Relaxed structures from a DFT study of these cases:
- an O vacancy with 2 N in place of 2 O beside it near the interface of amorphous Al2O3 on amorphous InGaZnO4
- an O vacancy near the interface of amorphous Al2O3 on amorphous InGaZnO4

They can include metastable forms and reference structures, such as a clean host or a free molecule. Learned potentials proposed many of the starting structures, and made any amorphous part.

A periodic cell (Al52Ga20In20N2O155Zn20, charge +2), relaxed in r2SCAN:
269
Lattice="11 0 0 0 11 0 0 0 25.6374" pbc="T T T"
O 0.267 9.913 0.24
Ga 8.279 3.754 0.293
O 7.608 9.492 0.255
Zn 6.962 0.297 0.467
In 2.582 3.951 0.53
Zn 3.58 0.567 0.578
O 5.684 7.252 0.718
O 8.989 5.32 1.047
Ga 5.702 5.328 1.058
In 10.98 6.111 1.147
In 3.535 7.511 1.14
In 9.434 9.061 1.12
O 5.915 3.254 1.167
O 1.376 7.732 1.155
O 3.854 5.398 1.37
O 3.412 9.796 1.451
O 3.118 2.184 1.603
O 9.039 2.615 1.557
Zn 10.952 2.833 1.64
O 0.456 0.921 1.745
Zn 1.54 9.694 1.793
O 5.83 0.353 2.056
O 0.922 4.396 2.193
Ga 5.918 2.1 2.544
O 9.784 7.474 2.552
O 8.954 10.401 2.717
O 6.414 5.589 2.842
Zn 8.511 5.788 2.897
In 4.658 9.984 3.135
Ga 10.524 0.229 3.162
O 4.267 7.849 3.226
Ga 2.975 1.947 3.395
Zn 8.888 2.789 3.473
O 0.629 9.679 3.566
O 1.27 6.623 3.718
O 7.191 1.944 3.875
O 4.695 2.629 3.868
Zn 5.011 4.672 3.944
Ga 10.978 7.889 3.916
O 3.228 0.239 4.047
Ga 1.356 4.752 3.981
In 6.189 7.388 4.113
O 9.319 4.507 4.159
O 10.064 1.451 4.419
O 1.732 2.82 4.373
O 6.238 9.492 4.422
Zn 3.03 7.031 4.543
In 7.807 10.956 4.521
O 3.224 5.053 4.601
O 8.031 6.93 4.943
Zn 1.976 10.182 4.959
Ga 5.834 2.336 5.492
O 6.208 4.176 5.459
Zn 0.132 2.546 5.686
O 10.82 7.876 5.747
O 0.755 4.607 5.837
In 8.271 4.974 5.84
O 2.697 8.539 5.753
O 5.157 6.721 5.86
O 9.055 10.095 5.946
O 6.904 1.016 6.204
In 2.777 3.808 6.284
O 4.25 2.225 6.587
In 8.783 8.146 6.621
In 4.589 8.42 6.81
O 1.196 10.488 6.795
Zn 0.23 6.08 6.908
Ga 1.069 8.602 6.988
Zn 2.827 0.751 7.177
O 1.579 2.332 7.202
Zn 5.712 5.245 7.153
O 9.908 2.193 7.263
O 9.341 6.189 7.329
O 4.417 10.425 7.373
In 10.191 0.031 7.474
O 6.9 8.68 7.598
O 7.511 4.256 7.661
In 6.567 10.797 7.844
O 4.003 4.431 7.933
O 1.596 7.104 7.871
O 10.361 8.893 8.286
In 8.127 2.432 8.46
Ga 4.429 2.548 8.544
O 8.475 0.223 8.707
O 6.106 1.807 8.762
In 0.316 2.88 8.829
O 4.316 8.187 8.852
Zn 8.456 5.45 8.954
O 3.358 1.051 9.126
O 5.977 5.909 9.092
Ga 4.086 10.098 9.284
O 0.083 0.836 9.492
In 6.366 7.956 9.548
O 9.476 3.806 9.583
Ga 4.353 5.231 9.635
Zn 2.199 7.706 9.632
Ga 10.094 8.037 9.94
O 1.617 3.967 9.995
O 8.435 7.123 10.043
O 5.841 10.257 9.955
Zn 1.772 0.266 10.242
O 4.431 3.453 10.294
N 2.652 9.557 10.468
Zn 6.095 1.199 10.636
O 0.481 7.032 10.556
In 9.403 0.29 10.675
O 3.304 6.336 10.667
O 7.953 1.789 10.752
Ga 2.832 3.096 11.172
O 9.835 9.379 11.281
In 9.02 3.28 11.63
In 1.053 5.351 11.616
O 6.005 7.609 11.623
O 2.091 1.515 11.664
Ga 4.188 7.503 11.841
N 3.343 9.265 11.799
Zn 7.734 6.66 11.908
O 5.131 1.261 12.279
O 10.857 3.683 12.309
O 8.019 4.876 12.431
O 10.053 0.997 12.643
O 2.676 4.281 12.553
Zn 4.802 10.401 12.577
Ga 0.862 1.367 12.981
Ga 9.852 9.089 13.115
O 8.351 7.959 13.25
Ga 2.13 9.229 13.253
O 3.642 7.003 13.483
O 0.518 8.325 13.51
Ga 5.827 2.241 13.63
Zn 4.024 5.008 13.626
O 7.684 2.377 13.713
O 0.37 5.707 13.659
O 5.738 4.07 13.894
O 1.493 10.858 13.864
Al 7.67 4.241 14.046
Al 10.969 4.065 14.111
O 6.166 10.15 14.059
O 0.823 2.526 14.344
Ga 7.004 8.525 14.312
O 9.464 10.055 14.641
In 9.22 1.209 14.744
Al 0.502 7.028 14.743
O 9.338 3.846 14.861
O 3.067 9.203 14.922
O 7.426 5.713 15.055
O 5.247 1.563 15.299
Al 3.658 7.508 15.278
O 5.657 7.635 15.322
Al 6.08 0.032 15.636
O 4.081 5.723 15.579
Al 1.967 10.486 15.596
O 1.947 6.817 15.666
O 3.006 3.466 15.783
O 10.103 7.336 15.786
Al 5.801 5.742 15.875
Al 1.344 2.559 16.063
O 0.605 4.323 16.053
Al 2.386 5.107 16.132
O 7.972 8.408 16.148
O 7.729 0.406 16.156
Al 8.526 6.563 16.192
Al 9.795 9.11 16.174
O 2.239 1.06 16.252
O 0.497 9.712 16.293
Al 4.536 2.839 16.392
O 10.479 1.916 16.472
Al 9.762 3.607 16.684
O 5.758 4.129 16.76
O 5.444 9.848 16.78
Al 6.357 8.276 16.989
O 8.876 5.154 17.221
O 8.049 2.823 17.27
O 3.941 7.746 17.325
O 6.71 6.467 17.373
O 2.699 10.221 17.602
Al 7.252 4.309 17.677
Al 7.846 1.166 17.757
O 4.268 1.999 17.895
O 2.459 5.273 17.883
Al 4.144 9.393 17.881
O 1.502 2.627 18.023
Al 0.975 9.643 18
Al 2.607 1.12 18.102
O 10.079 9.146 18.343
Al 2.707 6.939 18.354
O 10.287 3.548 18.505
O 1.328 8.018 18.521
O 6.437 0.565 18.629
Al 10.841 1.819 18.619
O 9.283 0.825 18.713
Al 1.105 4.34 18.662
O 6.709 8.564 18.713
O 0.835 0.233 18.783
O 0.074 5.794 18.842
Al 9.426 5.098 19.204
Al 7.177 6.843 19.179
Al 10.676 7.478 19.22
O 8.918 6.912 19.278
O 7.439 4.811 19.355
Al 5.087 1.574 19.45
O 4.513 9.401 19.642
Al 9.438 10.311 19.596
O 3.307 0.933 19.833
Al 6.341 10.029 19.809
O 3.404 6.8 19.965
O 1.829 4.279 20.347
O 5.903 6.446 20.349
O 0.42 1.94 20.41
O 5.962 2.865 20.414
O 7.972 10.2 20.487
Al 0.943 0.218 20.676
Al 6.112 4.676 20.804
Al 4.798 7.812 20.771
O 2.055 9.792 20.818
O 5.534 0.422 20.863
O 9.751 4.778 20.923
O 0.097 7.527 20.947
Al 3.721 10.542 20.922
O 10.433 10.342 21.011
Al 2.901 5.514 21.064
Al 1.249 3.02 21.472
O 6.164 8.839 21.451
O 4.338 4.626 21.629
Al 6.58 1.728 21.799
Al 0.02 5.843 21.8
Al 1.647 8.211 21.765
O 3.579 8.261 22.038
Al 7.577 9.651 22.125
O 8.259 2.39 22.211
O 1.775 6.315 22.159
O 7.177 4.912 22.288
Al 8.869 4.253 22.384
O 0.961 0.502 22.482
O 2.658 2.496 22.493
O 0.378 3.99 22.629
O 3.827 10.964 22.716
Al 10.584 10.255 22.832
Al 4.104 3.425 22.918
O 6.96 0.14 22.97
O 9.041 9.102 22.97
O 5.602 2.503 23.082
O 9.751 5.993 23.07
Al 2.428 0.881 23.275
O 0.748 8.887 23.262
O 5.013 6.465 23.629
Al 6.573 5.802 23.705
Al 4.117 7.924 23.667
Al 5.317 10.839 23.674
Al 8.724 1.771 23.823
Al 9.256 7.5 23.781
O 9.983 0.542 24.15
O 9.302 3.576 24.189
O 7.559 7.207 24.217
Al 0.097 3.923 24.335
O 5.346 9.155 24.255
O 4.047 3.525 24.689
O 2.798 8.027 24.785
O 2.119 0.534 24.928
Al 5.707 2.698 24.978
Al 1.027 8.404 25.008
O 5.173 0.875 25.104
O 7.492 1.986 25.103
O 6.681 4.646 25.081
O 1.019 5.126 25.215
O 10.265 7.668 25.234
Al 6.543 8.264 25.229
O 0.541 2.557 25.349
Al 0.425 0.731 25.49

A periodic cell (Al52Ga20In20N2O155Zn20), relaxed in r2SCAN:
269
Lattice="11 0 0 0 11 0 0 0 25.6374" pbc="T T T"
O 7.575 9.492 0.207
O 0.281 9.924 0.227
Ga 8.289 3.762 0.304
In 2.561 3.948 0.492
O 5.689 7.18 0.619
Zn 6.966 0.266 0.7
Zn 3.555 0.543 0.69
In 9.416 9.107 1.03
Ga 5.682 5.302 1.067
O 8.963 5.336 1.074
In 3.57 7.519 1.083
O 1.385 7.732 1.124
O 5.846 3.239 1.165
In 10.948 6.148 1.165
O 3.828 5.389 1.299
O 3.085 2.208 1.638
O 9.078 2.664 1.583
Zn 10.978 2.892 1.631
O 3.356 9.812 1.591
O 0.406 0.976 1.728
Zn 1.478 9.666 1.831
O 0.932 4.462 2.16
O 5.824 0.308 2.344
O 8.789 10.629 2.421
O 9.631 7.55 2.486
Ga 5.794 2.137 2.571
O 6.388 5.559 2.841
Zn 8.428 5.833 2.934
Ga 10.365 0.307 3.078
O 4.306 7.689 3.074
Ga 2.84 2.026 3.435
Zn 8.861 2.888 3.487
O 0.399 9.739 3.465
In 4.258 9.877 3.508
O 1.05 6.716 3.64
O 7.164 2.121 3.808
O 4.59 2.701 3.886
Ga 10.734 7.985 3.906
Zn 4.987 4.713 3.96
Ga 1.321 4.88 3.952
O 2.88 0.362 4.141
In 7.368 10.943 4.099
O 9.39 4.567 4.203
Zn 2.859 7.129 4.243
In 6.023 7.331 4.301
O 1.641 3.02 4.364
O 6.043 9.392 4.419
O 10.11 1.493 4.459
O 3.204 5.207 4.548
O 7.931 6.885 4.956
O 2.963 8.842 5.077
Zn 1.581 10.172 5.053
O 8.764 10.095 5.426
Ga 5.72 2.457 5.494
O 6.191 4.261 5.51
Zn 0.12 2.973 5.654
O 10.628 8.132 5.683
O 6.556 0.904 5.901
O 0.838 4.935 5.862
In 8.358 4.997 5.931
O 5.056 6.851 6.13
In 2.774 4.071 6.343
In 9.781 0.553 6.453
In 8.694 8.251 6.521
O 4.146 2.418 6.585
Zn 0.336 6.602 6.701
O 0.808 10.773 6.722
O 9.726 2.65 7.011
In 3.76 8.254 6.956
Zn 2.71 0.949 7.104
O 1.488 2.576 7.174
O 4.118 10.415 7.221
Zn 5.757 5.428 7.285
O 9.447 6.32 7.337
O 1.721 7.719 7.498
In 6.341 10.824 7.614
O 7.114 8.83 7.748
O 7.476 4.467 7.752
O 4.012 4.597 8.009
Ga 0.92 9.336 7.988
O 8.447 0.439 8.104
In 8.107 2.576 8.509
Ga 4.423 2.694 8.542
O 6.107 1.942 8.616
O 10.157 9.091 8.643
In 0.27 3.074 8.809
Zn 8.61 5.526 8.973
O 4.268 8.296 8.993
O 3.299 1.282 9.061
Ga 3.848 10.233 9.119
O 5.963 6.063 9.331
N 1.995 9.839 9.431
In 6.344 8.136 9.547
O 9.461 3.835 9.649
O 10.917 1.259 9.744
O 5.655 10.464 9.66
Ga 4.356 5.299 9.753
In 9.39 10.914 9.927
O 1.721 3.978 10.015
Ga 10.095 7.96 10.142
Zn 1.653 0.538 10.166
O 8.49 7.026 10.205
O 4.507 3.506 10.338
Zn 2.309 8.107 10.255
Zn 6.13 1.2 10.509
O 8.073 1.487 10.562
O 0.594 7.036 10.565
O 3.34 6.389 10.822
Ga 2.914 3.067 11.21
O 9.737 9.395 11.329
In 1.154 5.305 11.609
O 6.071 8.521 11.616
O 2.213 1.468 11.739
In 9.215 2.787 11.706
Ga 4.443 7.522 11.842
Zn 8.103 6.307 11.979
N 3.36 9.033 11.981
O 5.247 1.122 12.199
O 10.956 3.65 12.285
O 8.13 4.51 12.396
Zn 4.925 10.225 12.359
O 2.837 4.299 12.58
O 10.132 1.052 12.817
Ga 0.947 1.324 13.05
O 5.404 6.566 13.066
Ga 9.718 9.004 13.129
O 8.31 7.733 13.287
Ga 2.133 9.246 13.296
Zn 4.372 4.906 13.46
O 0.493 8.311 13.472
Ga 5.921 1.989 13.63
O 0.485 5.645 13.631
O 7.775 2.163 13.746
Ga 6.497 8.103 13.665
O 5.856 3.795 13.957
O 6.138 9.92 14.034
O 1.545 10.829 13.991
Al 0.041 4.002 14.081
Al 7.726 4.042 14.055
O 1.006 2.55 14.361
Al 0.584 6.996 14.666
O 9.495 9.939 14.665
In 9.296 1.066 14.802
O 9.419 3.778 14.86
O 3.069 9.07 15.014
O 7.458 5.568 15.061
O 5.298 1.372 15.311
O 4.103 5.716 15.397
O 5.685 7.584 15.453
O 2.012 6.761 15.612
Al 3.71 7.509 15.62
Al 6.149 10.813 15.574
O 10.205 7.215 15.696
Al 2.004 10.392 15.705
O 3.089 3.395 15.85
Al 5.827 5.7 15.864
Al 1.423 2.515 16.094
O 0.67 4.277 16.093
Al 2.446 5.037 16.088
Al 8.626 6.478 16.101
Al 9.833 8.963 16.125
O 7.761 0.287 16.183
O 2.268 0.988 16.323
Al 4.615 2.707 16.38
O 8.197 8.231 16.429
O 0.5 9.624 16.387
O 10.545 1.865 16.494
Al 9.807 3.558 16.681
O 5.752 4.07 16.747
O 5.506 9.747 16.833
Al 6.534 8.223 16.988
O 8.926 5.116 17.222
O 8.064 2.778 17.251
O 6.674 6.343 17.429
O 3.904 7.668 17.43
Al 7.27 4.3 17.641
O 2.736 10.126 17.652
Al 7.864 1.109 17.751
O 4.321 1.907 17.918
O 2.492 5.236 17.86
Al 4.21 9.325 17.938
Al 2.645 1.058 18.148
O 1.55 2.582 18.065
Al 0.981 9.569 18.101
O 10.319 3.499 18.509
Al 2.697 6.855 18.458
Al 10.877 1.77 18.615
Al 1.139 4.298 18.65
O 1.355 7.944 18.613
O 10.169 9.085 18.553
O 6.486 0.497 18.679
O 9.312 0.779 18.722
O 0.886 0.199 18.821
O 6.725 8.483 18.76
O 0.106 5.743 18.905
Al 9.448 5.026 19.231
Al 7.196 6.761 19.183
Al 10.67 7.428 19.303
O 7.468 4.705 19.36
O 8.931 6.819 19.365
Al 5.124 1.489 19.478
O 4.547 9.331 19.692
Al 9.461 10.292 19.661
Al 6.38 9.956 19.841
O 3.35 0.86 19.878
O 3.453 6.721 20.028
O 0.439 1.909 20.434
O 1.868 4.243 20.357
O 5.94 6.365 20.375
O 5.981 2.781 20.461
O 7.992 10.169 20.543
Al 0.965 0.199 20.718
Al 6.15 4.597 20.802
Al 4.854 7.741 20.81
O 2.053 9.757 20.849
O 5.563 0.337 20.908
O 9.773 4.692 20.958
O 0.102 7.467 21.025
Al 3.746 10.457 20.985
Al 2.941 5.447 21.121
O 10.441 10.364 21.08
Al 1.282 2.987 21.479
O 6.215 8.759 21.493
O 4.376 4.542 21.649
Al 6.598 1.643 21.828
Al 0.055 5.771 21.835
Al 1.658 8.175 21.793
O 3.606 8.287 22.029
O 8.261 2.331 22.249
O 1.821 6.282 22.195
Al 7.595 9.609 22.173
O 7.183 4.843 22.307
Al 8.862 4.183 22.398
O 0.993 0.478 22.531
O 2.686 2.446 22.491
O 0.447 3.977 22.645
O 3.86 10.939 22.78
Al 4.14 3.341 22.923
Al 10.606 10.245 22.877
O 6.992 0.099 23.029
O 9.072 9.075 23.004
O 5.607 2.376 23.133
O 9.778 5.929 23.102
Al 2.459 0.857 23.318
O 0.773 8.872 23.279
O 5.025 6.459 23.535
Al 4.145 7.926 23.65
Al 6.571 5.767 23.701
Al 9.278 7.456 23.771
Al 5.348 10.845 23.762
Al 8.698 1.719 23.875
O 9.996 0.534 24.186
O 9.309 3.538 24.197
O 7.573 7.173 24.185
Al 0.091 3.946 24.335
O 5.359 9.136 24.258
O 4.052 3.472 24.683
O 2.828 8.05 24.77
O 2.147 0.54 24.977
Al 5.71 2.647 25.027
Al 1.045 8.401 25.016
O 6.682 4.612 25.081
O 5.196 0.82 25.245
O 7.497 1.959 25.179
O 0.988 5.163 25.209
O 10.272 7.669 25.222
Al 6.561 8.233 25.202
O 0.587 2.585 25.334
Al 0.441 0.754 25.505

A periodic cell (Al52Ga20In20N2O155Zn20), relaxed in r2SCAN:
269
Lattice="11 0 0 0 11 0 0 0 25.6374" pbc="T T T"
O 7.582 9.467 0.219
O 0.291 9.9 0.231
Ga 8.298 3.741 0.319
In 2.566 3.924 0.507
O 5.691 7.16 0.636
Zn 6.973 0.245 0.704
Zn 3.568 0.52 0.7
Ga 5.688 5.279 1.087
O 8.956 5.32 1.093
In 3.569 7.49 1.101
O 1.386 7.705 1.139
In 9.421 9.074 1.051
O 5.853 3.217 1.179
In 10.948 6.12 1.183
O 3.833 5.364 1.316
O 9.092 2.649 1.603
O 3.355 9.784 1.597
O 0.41 0.947 1.74
O 3.095 2.183 1.653
Zn 10.995 2.87 1.655
Zn 1.475 9.636 1.847
O 0.94 4.45 2.178
O 5.824 0.278 2.348
O 8.792 10.597 2.434
O 9.647 7.522 2.521
Ga 5.792 2.107 2.583
O 6.382 5.537 2.867
Zn 8.432 5.805 2.961
Ga 10.368 0.275 3.09
O 4.289 7.662 3.103
Ga 2.837 1.998 3.451
Zn 8.861 2.859 3.509
O 0.404 9.706 3.494
In 4.257 9.846 3.512
O 1.06 6.681 3.688
O 7.165 2.079 3.821
O 4.588 2.661 3.903
Zn 4.979 4.677 3.987
Ga 1.335 4.842 3.988
Ga 10.745 7.95 3.954
O 2.884 0.325 4.147
In 7.366 10.909 4.118
O 9.37 4.539 4.24
O 1.6 2.977 4.339
Zn 2.867 7.09 4.297
In 6.019 7.299 4.323
O 6.03 9.363 4.44
O 10.099 1.449 4.475
O 3.201 5.157 4.603
O 7.927 6.865 4.984
O 2.959 8.807 5.141
Zn 1.593 10.157 5.075
O 8.77 10.037 5.427
Ga 5.706 2.417 5.518
O 6.175 4.223 5.527
Zn 0.142 2.918 5.672
O 10.648 8.08 5.742
O 6.547 0.863 5.927
O 0.854 4.891 5.918
In 8.309 4.971 5.955
O 5.042 6.803 6.147
In 9.768 0.504 6.458
In 2.792 4.071 6.457
O 4.146 2.372 6.621
In 8.691 8.219 6.565
O 0.795 10.725 6.744
Zn 0.307 6.538 6.769
O 9.74 2.586 7.03
In 3.804 8.231 6.988
Zn 2.735 0.919 7.184
O 1.502 2.509 7.174
O 4.116 10.37 7.327
Zn 5.693 5.378 7.359
O 9.405 6.277 7.386
O 1.731 7.648 7.628
In 6.31 10.789 7.656
O 7.445 4.388 7.765
O 7.078 8.802 7.762
Ga 0.877 9.323 8.01
O 8.425 0.386 8.107
O 4.031 4.532 8.131
In 8.078 2.509 8.497
Ga 4.426 2.675 8.585
O 10.108 9.03 8.631
O 6.084 1.843 8.652
In 0.233 2.982 8.794
Zn 8.533 5.473 9.018
O 4.294 8.221 9.049
O 3.304 1.237 9.155
Ga 3.84 10.135 9.238
O 5.997 6.038 9.296
N 1.985 9.694 9.494
O 9.416 3.762 9.637
In 6.378 8.108 9.601
O 10.918 1.145 9.697
Zn 2.198 7.734 9.76
O 5.669 10.354 9.777
In 9.357 10.858 9.931
O 1.708 3.839 9.966
Ga 4.58 5.237 10.129
Ga 9.984 7.871 10.129
Zn 1.608 0.394 10.213
O 8.333 7.022 10.216
O 4.567 3.386 10.417
O 0.444 6.855 10.404
Zn 6.102 1.156 10.557
O 8.05 1.416 10.588
O 3.161 6.343 10.745
Ga 2.891 2.918 11.129
O 9.734 9.333 11.311
In 1.209 5.252 11.52
In 9.165 2.787 11.67
O 2.191 1.351 11.757
Ga 4.368 7.454 11.812
Zn 7.496 6.253 11.925
O 6.111 8.363 11.863
O 5.366 5.881 12.028
N 3.489 9.029 12.123
O 10.931 3.645 12.184
O 5.245 1.138 12.268
O 8.115 4.503 12.377
O 2.795 4.146 12.506
Zn 4.897 10.273 12.508
O 10.134 1.09 12.825
Ga 0.944 1.334 13.081
Ga 9.761 8.905 13.095
Zn 4.377 4.716 13.308
O 8.349 7.664 13.289
Ga 2.128 9.256 13.284
O 0.536 8.254 13.427
O 0.628 5.58 13.631
Ga 5.967 1.977 13.691
Ga 6.721 8.406 13.716
O 7.811 2.169 13.81
Al 0.003 3.985 13.919
O 5.881 3.788 14.02
Al 7.767 4.042 14.041
O 1.499 10.817 14.008
O 6.29 10.15 14.073
O 1.004 2.615 14.365
Al 0.625 6.952 14.639
O 9.507 9.896 14.602
In 9.326 1.021 14.805
O 9.474 3.867 14.841
O 7.462 5.567 15.011
O 3.049 9.091 15.024
O 4.132 5.755 15.216
O 5.72 7.62 15.222
O 5.335 1.409 15.386
O 2.03 6.764 15.632
O 10.231 7.202 15.645
Al 3.712 7.531 15.557
Al 1.993 10.399 15.717
Al 6.213 10.893 15.675
O 3.096 3.41 15.835
Al 5.832 5.671 15.773
Al 8.651 6.461 16.026
Al 1.409 2.524 16.112
Al 2.47 5.046 16.074
Al 9.846 8.949 16.073
O 7.848 0.258 16.245
O 2.27 0.999 16.318
O 0.71 4.274 16.339
O 10.539 1.87 16.447
Al 4.609 2.733 16.408
O 8.206 8.215 16.362
O 0.482 9.639 16.393
Al 9.835 3.57 16.671
O 5.732 4.103 16.745
O 5.517 9.723 16.79
Al 6.542 8.209 16.937
O 8.057 2.778 17.223
O 8.905 5.123 17.186
O 6.623 6.385 17.349
O 3.959 7.667 17.366
Al 7.269 4.297 17.61
O 2.744 10.126 17.642
Al 7.907 1.127 17.786
O 2.586 5.247 17.845
O 4.313 1.926 17.937
Al 4.226 9.325 17.916
O 1.547 2.552 18.094
Al 0.98 9.566 18.108
Al 2.645 1.053 18.16
Al 2.743 6.87 18.424
O 10.289 3.483 18.513
Al 1.132 4.324 18.502
O 1.382 7.936 18.581
O 10.188 9.079 18.575
O 6.49 0.499 18.653
Al 10.896 1.784 18.689
O 6.745 8.492 18.716
O 0.896 0.19 18.843
O 9.337 0.795 18.766
O 0.095 5.747 18.834
Al 7.193 6.762 19.141
Al 9.451 5.026 19.216
O 7.452 4.723 19.319
O 8.929 6.816 19.342
Al 10.681 7.418 19.281
Al 5.131 1.488 19.483
O 4.561 9.325 19.672
Al 9.482 10.286 19.677
Al 6.395 9.947 19.825
O 3.361 0.847 19.883
O 3.466 6.741 20.011
O 1.843 4.268 20.302
O 5.949 6.37 20.352
O 0.447 1.892 20.474
O 6.002 2.778 20.458
O 8.002 10.165 20.536
Al 0.98 0.179 20.744
Al 6.152 4.601 20.789
Al 4.863 7.738 20.806
O 2.068 9.737 20.849
O 5.581 0.332 20.895
O 9.776 4.694 20.944
O 0.122 7.445 21
Al 3.761 10.444 20.986
Al 2.938 5.443 21.073
O 10.451 10.349 21.101
Al 1.302 3.019 21.45
O 6.225 8.756 21.475
O 4.373 4.539 21.623
Al 6.606 1.641 21.834
Al 0.067 5.762 21.826
Al 1.67 8.156 21.79
O 3.624 8.28 22.034
O 1.84 6.271 22.181
Al 7.602 9.604 22.167
O 8.271 2.325 22.256
O 7.189 4.84 22.297
Al 8.873 4.185 22.395
O 2.688 2.449 22.479
O 1.015 0.435 22.555
O 0.456 3.978 22.639
O 3.876 10.94 22.779
Al 4.143 3.35 22.92
Al 10.617 10.223 22.895
O 6.99 0.088 23.026
O 9.071 9.061 23.01
O 5.614 2.387 23.132
O 9.783 5.926 23.09
Al 2.474 0.861 23.324
O 0.771 8.831 23.283
O 5.03 6.433 23.542
Al 6.578 5.745 23.707
Al 4.149 7.899 23.657
Al 9.28 7.442 23.778
Al 5.355 10.822 23.769
Al 8.717 1.718 23.882
O 10.006 0.521 24.194
O 9.322 3.533 24.202
O 7.578 7.15 24.197
Al 0.108 3.928 24.335
O 5.365 9.112 24.263
O 4.051 3.457 24.685
O 2.832 8.022 24.78
O 2.164 0.535 24.984
Al 5.717 2.639 25.029
Al 1.049 8.37 25.024
O 6.684 4.588 25.087
O 5.208 0.806 25.246
O 7.511 1.947 25.185
O 0.994 5.146 25.218
O 10.27 7.645 25.236
Al 6.564 8.21 25.214
O 0.594 2.568 25.345
Al 0.454 0.734 25.513
